Relaxed structures from a DFT study of Mo at the (11-22)[1-100] symmetric tilt grain boundary in hcp Ru

They can include metastable forms and reference structures, such as a clean host or a free molecule. Learned potentials proposed many of the starting structures, and made any amorphous part.

A bicrystal and its third vector (MoRu175), relaxed in r2SCAN:
176
Lattice="9.3673 5.0477 0 0 10.0955 0 0 0 25.3854" pbc="T T T"
Ru 0.764 2.328 0
Ru 1.581 4.852 0
Ru 6.264 4.852 0
Ru 0.764 7.376 0
Ru 5.447 7.376 0
Ru 1.58 9.9 0
Ru 6.264 9.9 0
Ru 5.448 12.423 0
Ru 3.112 3.064 1.249
Ru 3.916 5.588 1.25
Ru 8.6 5.588 1.249
Ru 3.112 8.112 1.249
Ru 7.796 8.112 1.249
Ru 3.916 10.635 1.249
Ru 8.6 10.636 1.249
Ru 7.795 13.159 1.249
Ru 1.582 1.249 2.323
Ru 0.762 3.773 2.323
Ru 5.446 3.773 2.325
Ru 1.582 6.297 2.322
Ru 6.266 6.297 2.323
Ru 0.762 8.821 2.323
Ru 5.446 8.821 2.324
Ru 6.266 11.344 2.322
Ru 3.119 4.495 3.506
Ru 7.803 4.496 3.505
Ru 3.908 7.018 3.505
Ru 8.591 7.02 3.505
Ru 3.12 9.544 3.506
Ru 7.803 9.544 3.505
Ru 3.908 12.068 3.506
Ru 8.592 12.067 3.505
Ru 1.562 2.692 4.622
Ru 0.783 5.216 4.622
Ru 5.466 5.216 4.622
Ru 1.563 7.74 4.622
Ru 6.245 7.74 4.622
Ru 0.782 10.264 4.622
Ru 5.466 10.265 4.622
Ru 6.246 12.788 4.622
Ru 3.906 3.43 5.783
Ru 3.122 5.955 5.785
Ru 7.805 5.954 5.785
Ru 3.908 8.478 5.786
Ru 8.591 8.478 5.784
Ru 3.121 11.001 5.784
Ru 7.805 11.002 5.785
Ru 8.589 13.525 5.784
Ru 0.782 1.617 6.907
Ru 1.566 4.142 6.906
Ru 6.247 4.139 6.907
Ru 0.779 6.665 6.904
Ru 5.465 6.663 6.908
Ru 1.563 9.187 6.902
Ru 6.249 9.185 6.904
Ru 5.464 11.712 6.905
Ru 3.124 2.354 8.065
Ru 3.906 4.877 8.066
Ru 8.588 4.877 8.066
Ru 3.123 7.398 8.068
Ru 7.809 7.402 8.065
Ru 3.904 9.919 8.066
Ru 8.589 9.924 8.067
Ru 7.809 12.449 8.068
Ru 0.779 3.075 9.188
Ru 5.463 3.072 9.192
Ru 1.563 5.603 9.188
Ru 6.251 5.602 9.182
Ru 0.782 8.124 9.183
Ru 5.461 8.123 9.186
Ru 1.567 10.645 9.185
Ru 6.25 10.646 9.184
Ru 3.105 3.79 10.372
Ru 3.924 6.312 10.372
Ru 8.602 6.321 10.363
Ru 3.106 8.84 10.37
Ru 7.791 8.848 10.366
Ru 3.926 11.359 10.355
Ru 8.617 11.365 10.364
Ru 7.788 13.891 10.365
Ru 1.555 1.976 11.442
Ru 0.778 4.506 11.446
Ru 5.471 4.513 11.436
Ru 1.57 7.034 11.442
Ru 6.261 7.042 11.443
Ru 0.763 9.554 11.442
Ru 5.454 9.557 11.443
Ru 6.26 12.075 11.441
Mo 3.929 2.713 12.694
Ru 7.79 5.244 12.694
Ru 3.108 5.265 12.693
Ru 3.931 7.774 12.695
Ru 8.605 7.769 12.695
Ru 3.096 10.278 12.694
Ru 7.792 10.292 12.694
Ru 8.604 12.812 12.695
Ru 1.557 1.978 13.944
Ru 0.778 4.506 13.94
Ru 5.47 4.513 13.949
Ru 1.573 7.036 13.944
Ru 6.263 7.045 13.943
Ru 0.763 9.554 13.943
Ru 5.454 9.557 13.942
Ru 6.263 12.077 13.946
Ru 3.105 3.79 15.016
Ru 3.924 6.312 15.015
Ru 8.602 6.32 15.024
Ru 3.106 8.84 15.019
Ru 7.791 8.847 15.023
Ru 3.927 11.358 15.032
Ru 8.617 11.365 15.023
Ru 7.787 13.891 15.024
Ru 0.778 3.075 16.199
Ru 5.461 3.073 16.195
Ru 1.563 5.604 16.198
Ru 6.251 5.602 16.204
Ru 0.781 8.124 16.204
Ru 5.46 8.123 16.202
Ru 1.567 10.645 16.201
Ru 6.25 10.646 16.202
Ru 3.124 2.355 17.321
Ru 3.908 4.88 17.319
Ru 8.589 4.879 17.319
Ru 3.122 7.399 17.318
Ru 7.808 7.403 17.321
Ru 3.904 9.921 17.32
Ru 8.59 9.926 17.319
Ru 7.808 12.449 17.318
Ru 0.782 1.618 18.48
Ru 1.566 4.144 18.48
Ru 6.247 4.141 18.479
Ru 0.779 6.666 18.483
Ru 5.465 6.665 18.479
Ru 1.563 9.189 18.484
Ru 6.249 9.187 18.483
Ru 5.464 11.712 18.482
Ru 3.906 3.43 19.601
Ru 3.123 5.955 19.602
Ru 7.806 5.953 19.601
Ru 3.908 8.479 19.599
Ru 8.591 8.478 19.601
Ru 3.122 11.001 19.602
Ru 7.806 11.001 19.601
Ru 8.59 13.525 19.601
Ru 1.563 2.693 20.765
Ru 0.783 5.216 20.764
Ru 5.465 5.215 20.765
Ru 1.563 7.741 20.764
Ru 6.246 7.74 20.765
Ru 0.781 10.263 20.765
Ru 5.466 10.264 20.765
Ru 6.247 12.788 20.765
Ru 3.12 4.496 21.879
Ru 7.804 4.497 21.88
Ru 3.909 7.019 21.881
Ru 8.593 7.021 21.88
Ru 3.121 9.545 21.88
Ru 7.804 9.545 21.88
Ru 3.909 12.069 21.879
Ru 8.593 12.068 21.88
Ru 1.583 1.25 23.061
Ru 0.762 3.774 23.063
Ru 5.447 3.774 23.061
Ru 1.583 6.298 23.062
Ru 6.266 6.299 23.061
Ru 0.763 8.823 23.062
Ru 5.446 8.822 23.062
Ru 6.266 11.346 23.062
Ru 3.112 3.064 24.137
Ru 3.916 5.588 24.136
Ru 8.6 5.588 24.136
Ru 3.112 8.112 24.137
Ru 7.796 8.112 24.137
Ru 3.916 10.635 24.137
Ru 8.6 10.636 24.136
Ru 7.795 13.159 24.137

A bicrystal and its third vector (MoRu43), relaxed in r2SCAN:
44
Lattice="4.6836 0 -0.0001 0 5.0477 -0.0002 -0.0005 -0.0008 25.4115" pbc="T T T"
Ru 0.765 2.332 0.001
Ru 1.578 4.856 0
Ru 3.916 0.541 1.25
Ru 3.11 3.065 1.247
Ru 1.581 1.251 2.324
Ru 0.763 3.775 2.325
Ru 3.906 1.973 3.505
Ru 3.119 4.499 3.507
Ru 0.78 0.169 4.623
Ru 1.562 2.695 4.623
Ru 3.122 0.906 5.782
Ru 3.906 3.43 5.785
Ru 0.78 1.621 6.909
Ru 1.563 4.143 6.907
Ru 3.123 2.351 8.064
Ru 3.905 4.872 8.061
Ru 1.559 0.559 9.186
Ru 0.781 3.076 9.196
Ru 3.928 1.255 10.359
Ru 3.109 3.79 10.37
Ru 1.557 1.991 11.443
Ru 0.785 4.515 11.449
Ru 3.107 0.209 12.706
Mo 3.925 2.722 12.706
Ru 1.556 1.988 13.969
Ru 0.785 4.512 13.963
Ru 3.108 3.787 15.042
Ru 3.928 1.252 15.053
Ru 1.558 0.556 16.226
Ru 0.78 3.073 16.216
Ru 3.123 2.348 17.348
Ru 3.905 4.87 17.351
Ru 0.78 1.619 18.503
Ru 1.562 4.141 18.505
Ru 3.121 0.904 19.63
Ru 3.906 3.428 19.627
Ru 0.78 0.167 20.789
Ru 1.562 2.692 20.789
Ru 3.906 1.971 21.907
Ru 3.119 4.496 21.905
Ru 1.58 1.249 23.088
Ru 0.762 3.773 23.087
Ru 3.915 0.539 24.163
Ru 3.109 3.063 24.164
